Relaxed structures: amorphous Fe77P18Cr5

A learned potential made each cell by melting and quenching, and DFT then relaxed it at 0 K.

A cell of the glass, with its volume free (5 Cr, 77 Fe and 18 P atoms), relaxed in r2SCAN:
100
Lattice="10.6286 0 0 0 10.6286 0 0 0 10.6286" pbc="T T T"
P 0.038 0.697 0.011
Fe 10.203 3.079 0.248
Fe 6.633 5.604 0.276
Fe 9.123 9.416 0.539
Fe 0.801 7.402 0.572
P 6.863 8.232 0.761
P 3.102 8.637 0.942
Fe 4.765 6.82 1.102
Fe 8.829 7.008 1.099
Fe 3.807 2.348 1.246
Fe 6.305 2.956 1.151
Fe 6.822 0.088 1.43
Fe 1.19 9.774 1.389
Fe 0.045 5.387 1.727
Fe 1.39 1.458 1.788
Fe 2.005 3.766 1.802
Fe 8.358 4.507 1.943
Cr 2.638 6.006 1.959
Fe 9.697 0.385 2.199
Fe 4.893 4.62 2.314
Fe 3.66 10.607 2.375
P 10.242 3.019 2.486
Fe 5.279 8.697 2.487
Fe 6.802 6.685 2.613
Fe 10.559 8.175 2.737
Fe 8.06 8.938 2.795
Fe 7.843 1.811 2.886
Fe 2.491 8.182 3.114
Fe 4.903 2.23 3.384
P 6.692 3.763 3.422
Fe 9.287 6.272 3.503
Fe 5.955 10.619 3.677
Fe 2.463 2.092 3.76
P 1.091 6.394 3.849
Fe 1.629 10.271 3.859
Fe 4.63 6.566 3.971
Fe 0.595 4.252 4.074
Fe 3.161 4.363 4.13
P 10.075 9.833 4.122
Fe 10.579 1.627 4.268
Fe 8.843 3.787 4.286
P 3.807 0.486 4.643
Fe 7.277 5.673 4.729
Fe 4.176 8.827 4.735
Fe 6.543 8.257 4.814
Cr 8.021 10.558 4.862
Fe 6.623 2.084 5.088
Fe 8.982 8.055 5.05
Fe 5.353 4.165 5.278
Fe 1.162 8.035 5.444
P 8.787 1.948 5.613
P 1.761 3.176 5.617
Fe 9.745 5.665 5.925
Fe 5.692 0.038 6.091
Fe 1.512 5.527 6.106
P 3.772 5.531 6.092
Fe 1.395 0.99 6.182
Fe 3.697 2.124 6.295
Fe 10.007 10.363 6.358
Fe 10.315 3.26 6.489
Fe 5.663 6.699 6.53
Fe 7.584 3.95 6.59
Fe 3.291 10.04 6.585
P 7.881 6.818 6.749
Fe 3.152 7.547 7.013
Fe 7.627 9.185 6.968
P 5.743 2.437 7.134
Fe 9.866 8.014 7.299
P 1.295 9.377 7.39
Cr 7.802 1.184 7.549
Fe 5.352 8.79 7.67
Fe 5.133 4.601 7.808
Fe 1.728 3.159 7.886
P 0.331 4.97 8.063
Fe 2.879 5.207 8.307
Cr 4.9 0.504 8.394
Fe 2.364 0.778 8.381
Fe 10.605 1.37 8.402
Fe 9.185 3.426 8.522
Fe 1.122 7.151 8.492
Fe 7.388 5.3 8.583
Cr 9.18 10.054 8.71
Fe 3.17 9.037 8.902
Fe 3.952 2.727 9.051
Fe 5.153 6.746 9.111
Fe 7.498 7.738 9.119
Fe 6.469 2.892 9.219
Fe 6.94 10.12 9.526
P 9.796 7.817 9.631
Fe 0.912 9.45 9.624
Fe 9.563 5.562 9.929
Fe 2.947 6.954 10.059
Fe 1.816 2.495 10.189
Fe 1.385 4.949 10.294
Fe 8.323 1.41 10.376
P 8.066 3.846 10.441
Fe 4.989 9.251 10.535
Fe 3.093 0.323 10.627
P 5.377 1.164 10.58
Fe 4.078 4.649 10.556

A cell of the glass, with its volume free (5 Cr, 77 Fe and 18 P atoms), relaxed in r2SCAN:
100
Lattice="10.6359 0 0 0 10.6359 0 0 0 10.6359" pbc="T T T"
Fe 0.23 4.376 0.107
Fe 5.234 9.119 0.086
Fe 1.455 0.824 0.18
Fe 9.603 8.188 0.298
Fe 9.6 0.214 0.8
Fe 8.588 2.656 0.754
Fe 3.11 7.693 0.763
Fe 1.043 9.286 1.022
P 4.801 4.215 1.092
Fe 6.925 5.055 1.076
Fe 2.439 4.77 1.189
Fe 3.185 2.245 1.279
Fe 0.757 6.766 1.321
Fe 7.014 0.73 1.381
P 9.16 4.717 1.419
Fe 7.746 9.041 1.496
Fe 0.474 2.534 1.596
Fe 3.363 10.391 1.768
Fe 6.074 7.448 1.975
Fe 8.642 6.681 2.296
Fe 6.429 2.967 2.357
Fe 4.234 6.088 2.42
P 4.085 8.397 2.74
Fe 0.904 0.333 2.834
Fe 9.086 1.341 2.831
Fe 9.893 9.074 2.764
Fe 0.158 4.83 2.916
Fe 5.735 9.819 2.859
Fe 1.879 8.225 3.027
P 4.715 1.234 3.068
P 1.974 3.545 3.07
Fe 4.246 3.65 3.217
Fe 8.509 3.824 3.351
Fe 6.539 5.538 3.484
P 7.864 10.101 3.457
Fe 2.65 1.598 3.764
Fe 10.523 7.012 3.791
Fe 2.334 5.687 3.924
Fe 6.733 1.273 4.121
Fe 7.616 7.93 4.058
Fe 0.307 2.592 4.47
Fe 5.143 7.542 4.593
Cr 3.629 9.951 4.572
P 4.543 5.232 4.777
Fe 0.851 9.479 4.779
P 8.684 2.171 4.893
Fe 8.695 5.825 4.9
Fe 6.588 3.595 4.97
Fe 9.358 0.031 5.071
P 1.568 7.352 5.286
Fe 2.754 3.636 5.389
Fe 4.73 1.712 5.625
Fe 6.53 9.764 5.559
Fe 0.533 5.206 5.68
Fe 1.775 0.93 5.871
Fe 6.402 5.958 6.038
Fe 10.026 7.886 6.035
Fe 9.25 3.757 6.264
Fe 3.46 6.568 6.328
P 7.78 7.751 6.381
P 4.532 8.76 6.552
Fe 7.417 1.54 6.659
P 0.99 3.004 6.808
Fe 4.798 4.129 6.857
Fe 2.106 8.944 6.878
P 0.019 10.004 6.961
P 7.122 3.972 7.13
Fe 3.747 0.141 7.215
Fe 9.842 1.531 7.241
Fe 8.308 9.915 7.305
Fe 8.775 5.802 7.437
Fe 3.177 2.397 7.546
Fe 2.401 4.701 7.619
Fe 0.977 6.783 7.554
Fe 5.965 10.289 7.932
Fe 5.669 2.177 8.145
Cr 6.188 7.65 8.185
Fe 0.014 4.426 8.296
Fe 1.516 0.706 8.359
P 4.354 5.912 8.356
Cr 9.162 7.919 8.529
Fe 3.577 8.104 8.69
Fe 8.417 3.425 8.904
Fe 6.432 5.028 8.952
Fe 8.073 1.128 9.191
Fe 10.094 10.204 9.219
Cr 4.079 3.822 9.54
Fe 1.195 8.346 9.458
Fe 3.832 1.032 9.585
Fe 1.866 3.018 9.613
P 0.027 6.402 9.621
Fe 10.297 2.06 9.711
Fe 2.258 5.918 9.723
Fe 7.646 9.539 9.794
P 5.985 0.636 9.997
Fe 8.654 5.533 9.995
P 2.876 9.721 10.175
Fe 6.339 2.894 10.439
Cr 7.145 7.239 10.423
Fe 4.818 6.309 10.535

A cell of the glass, with its volume free (5 Cr, 77 Fe and 18 P atoms), relaxed in r2SCAN:
100
Lattice="10.6222 0 0 0 10.6222 0 0 0 10.6222" pbc="T T T"
P 6.716 0.478 0.083
Fe 6.484 8.28 0.141
Fe 7.123 3.127 0.159
Fe 9.417 4.523 0.282
Fe 3.88 8.244 0.419
Fe 4.451 10.478 0.494
P 1.481 1.594 0.572
Fe 2.835 5.983 0.612
Fe 0.345 6.528 0.585
Fe 8.615 7.298 0.602
Fe 10.383 9.552 1.131
Cr 1.005 4.064 1.294
P 1.839 8.045 1.32
Fe 8.694 1.177 1.441
Cr 5.357 6.331 1.361
Fe 3.561 2.054 1.631
Fe 6.052 1.633 1.833
Fe 7.616 5.133 1.812
P 5.685 3.875 2.017
P 5.4 8.689 2.133
Fe 7.551 9.787 2.061
Fe 2.343 10.329 2.106
Fe 3.538 4.497 2.374
Fe 9.725 5.975 2.512
Fe 0.606 1.624 2.66
P 9.34 8.26 2.656
Fe 1.523 6.099 2.942
Fe 7.237 7.298 2.944
Fe 3.568 7.439 2.918
Fe 4.658 0.124 2.983
Fe 9.882 3.737 3.178
Fe 0.976 8.452 3.314
Fe 9.788 10.398 3.394
Fe 7.332 3.206 3.475
P 1.622 3.656 3.611
P 9.064 1.793 3.848
Fe 5.691 5.408 3.847
Fe 6.986 0.737 4.025
Fe 2.791 1.586 3.981
Fe 4.955 2.778 3.958
P 1.279 10.552 4.203
Fe 8.27 5.308 4.257
Fe 5.659 9.073 4.427
Fe 8.074 9.109 4.478
Fe 3.17 9.328 4.594
Fe 3.083 5.373 4.66
Fe 9.694 7.246 4.678
Fe 0.324 5.058 5.037
P 4.576 7.12 5.079
P 1.358 7.196 5.167
Fe 4.807 0.85 5.28
Fe 0.355 1.859 5.317
Fe 6.893 7.026 5.527
Fe 9 3.34 5.712
Fe 8.913 0.452 5.801
Fe 2.482 3.315 5.76
Fe 0.251 9.328 5.794
Fe 6.706 4.388 5.924
Fe 2.446 0.331 6.35
Fe 6.985 2.016 6.304
P 4.783 3.069 6.256
P 8.739 8.301 6.487
Fe 6.825 9.965 6.525
Cr 8.859 5.775 6.647
Fe 4.531 5.432 6.722
P 4.475 9.838 6.702
Fe 2.839 8.101 6.765
Fe 2.06 5.661 6.998
Fe 5.371 7.892 7.217
Fe 0.211 4.135 7.304
Fe 0.195 7.256 7.273
P 1.333 1.989 7.466
Fe 9.649 1.796 7.645
Fe 4.91 1.236 7.722
P 6.694 5.881 7.765
Fe 1.163 9.761 8.045
Cr 9.211 9.969 7.979
Fe 3.249 3.239 8.059
Fe 8.248 3.821 8.253
Fe 5.828 3.731 8.362
Fe 7.354 1.382 8.601
Fe 7.722 7.806 8.591
Fe 3.664 9.548 8.763
Fe 6.007 9.783 8.908
P 3.366 5.315 9.02
Fe 9.441 6.04 9.03
Cr 2.154 7.526 9.159
Fe 2.702 1.159 9.26
Fe 1.053 5.243 9.331
Fe 5.01 6.832 9.297
Fe 0.556 2.926 9.458
Fe 10.352 8.328 9.58
Fe 10.489 0.508 9.797
Fe 4.975 1.907 9.981
P 9.096 2.351 9.962
Fe 7.175 5.612 10.014
Fe 8.417 9.721 10.247
Fe 2.783 3.495 10.423
Fe 1.858 9.806 10.42
Fe 4.956 4.355 10.574

A cell of the glass, with its volume free (5 Cr, 77 Fe and 18 P atoms), relaxed in r2SCAN:
100
Lattice="10.5969 0 0 0 10.5969 0 0 0 10.5969" pbc="T T T"
Fe 8.646 6.43 0.013
P 2.839 6.72 0.023
Fe 6.343 7.762 0.014
Fe 8.22 10.461 0.21
Fe 0.554 6.653 0.395
P 3.194 2.496 0.46
Fe 2.106 10.559 0.599
Fe 5.584 3.096 0.697
Fe 8.048 4.023 0.712
P 6.127 0.672 0.763
Fe 10.393 9.057 0.772
Fe 1.752 4.469 0.904
Fe 10.283 0.91 1.104
Fe 4.713 5.986 1.342
Fe 4.507 9.536 1.304
Fe 2.265 8.382 1.521
Fe 10.237 3.151 1.674
Fe 7.813 1.817 1.806
Fe 8.458 8.016 1.905
Fe 1.728 1.913 2.039
Fe 7.238 5.893 2.123
Fe 4.348 1.324 2.203
Fe 9.928 5.445 2.212
Fe 3.765 3.861 2.292
P 5.969 7.848 2.279
P 0.209 7.546 2.408
P 8.958 10.268 2.484
Fe 2.602 6.195 2.643
Cr 6.667 10.028 2.694
P 8.343 3.76 2.953
Fe 6.109 3.87 3.036
Cr 0.709 10.269 2.966
P 2.983 10.255 3.011
Fe 1.57 3.876 3.283
Fe 4.028 8.295 3.474
Fe 9.664 1.577 3.661
Fe 5.147 6.157 3.837
Fe 6.701 1.648 4.115
P 4.557 2.6 4.111
Fe 1.466 8.247 4.057
Fe 10.106 3.966 4.249
Fe 9.522 6.901 4.203
Fe 2.359 1.688 4.339
Fe 7.051 7.811 4.398
Fe 7.652 5.481 4.566
Cr 1.087 5.788 4.585
Fe 3.539 4.562 4.732
Fe 9.077 9.255 4.662
Fe 4.552 0.356 4.763
P 6.747 10.168 5.052
Fe 8.069 3.17 5.224
Fe 3.161 6.91 5.334
Fe 0.411 10.588 5.424
Fe 2.723 9.527 5.509
Fe 5.834 4.021 5.555
Fe 5.038 8.611 5.681
P 10.259 2.445 5.847
Fe 8.664 0.735 5.946
Fe 1.597 3.618 6.108
Fe 0.512 7.828 6.179
Fe 4.138 2.54 6.336
Fe 9.803 5.13 6.353
Fe 5.6 6.385 6.432
Fe 8.483 7.215 6.494
Fe 2.278 1.115 6.614
Fe 6.461 1.322 6.8
P 7.537 4.998 6.841
P 1.411 5.889 6.95
Fe 7.183 9.174 7.003
Fe 3.561 5.011 7.227
Fe 9.649 9.369 7.273
P 1.285 9.669 7.424
Fe 4.379 10.313 7.442
Fe 8.432 2.776 7.521
Fe 3.088 7.887 7.557
Fe 0.105 1.324 7.722
P 5.398 8.209 8.066
Fe 0.16 3.763 8.157
Cr 5.817 4.076 8.21
P 4.964 1.887 8.336
Fe 8.346 0.441 8.401
Fe 2.807 2.8 8.396
Fe 10.191 6.485 8.521
Fe 7.105 6.651 8.507
Fe 2.44 0.275 8.894
Fe 8.37 4.62 8.973
Fe 1.788 5.326 9.113
Fe 4.591 6.403 9.12
Fe 1.246 8.347 9.348
Cr 8.598 8.571 9.325
Fe 6.176 10.057 9.259
Fe 10.568 10.506 9.53
Fe 6.91 2.007 9.57
Fe 3.81 8.819 9.764
Fe 9.274 2.267 9.91
Fe 4.335 0.855 10.117
Fe 1.083 2.358 10.115
Fe 3.885 4.418 10.099
P 10.265 4.577 10.335
P 6.354 5.273 10.31
